Relaxed structures from a DFT study of a free-standing 0.75 nm diameter [111] nanowire of RhSi (P213); 28 atoms per repeat

They can include metastable forms, forms that only their symmetry keeps from distorting, and reference structures, such as a clean host or a free molecule. Many lattices were held, and may come from another functional.

A wire (14 Rh and 14 Si atoms), relaxed in PBEsol:
28
Lattice="8.1159 0 0 0 18.7 0 0 -9.35 16.1947" pbc="T F F"
Rh 2.107 5.465 4.547
Si 0.511 3.982 5.148
Si 5.94 2.947 5.301
Si 0.43 6.672 5.509
Si 4.048 5.068 5.811
Rh 6.715 5.16 6.013
Rh 4.868 7.023 6.634
Rh 2.305 3.659 6.735
Rh 7.661 2.827 7.085
Rh 2.314 6.551 7.137
Rh 4.98 3.536 7.482
Si 5.964 1.366 7.72
Si 0.466 4.94 7.726
Rh 7.781 7.129 7.653
Si 3.108 2.134 8.304
Si 5.885 5.857 8.26
Si 3.132 4.886 8.651
Rh 1.243 3.295 9.325
Si 1.441 7.014 9.31
Rh 3.909 7.024 9.317
Si 6.847 3.236 9.39
Rh 4.885 1.797 9.744
Rh 7.691 5.594 10.033
Rh 5.027 4.581 10.119
Si 5.769 6.752 10.674
Si 3.241 3.156 10.771
Rh 2.265 5.297 10.83
Si 0.413 3.954 11.497

A wire (14 Rh and 14 Si atoms), relaxed in r2SCAN:
28
Lattice="8.1159 0 0 0 18.7 0 0 -9.35 16.1947" pbc="T F F"
Rh 2.131 5.442 4.513
Si 0.516 4.005 5.158
Si 5.932 3.05 5.251
Si 0.482 6.66 5.524
Si 4.076 4.908 5.696
Rh 6.771 5.208 6.083
Rh 4.79 6.914 6.501
Rh 2.295 3.638 6.738
Rh 7.619 2.788 7.042
Rh 2.334 6.514 7.158
Rh 4.963 3.518 7.48
Si 5.888 1.368 7.704
Si 0.444 4.929 7.729
Rh 7.854 7.196 7.67
Si 3.111 2.13 8.329
Si 5.874 6.073 8.294
Si 3.122 4.875 8.678
Si 6.837 3.244 9.345
Rh 1.234 3.286 9.337
Si 1.462 7.019 9.329
Rh 3.924 7.036 9.396
Rh 4.897 1.784 9.775
Rh 7.695 5.603 10.027
Rh 5.039 4.597 10.094
Si 5.788 6.738 10.74
Si 3.268 3.158 10.772
Rh 2.244 5.271 10.86
Si 0.359 3.946 11.502
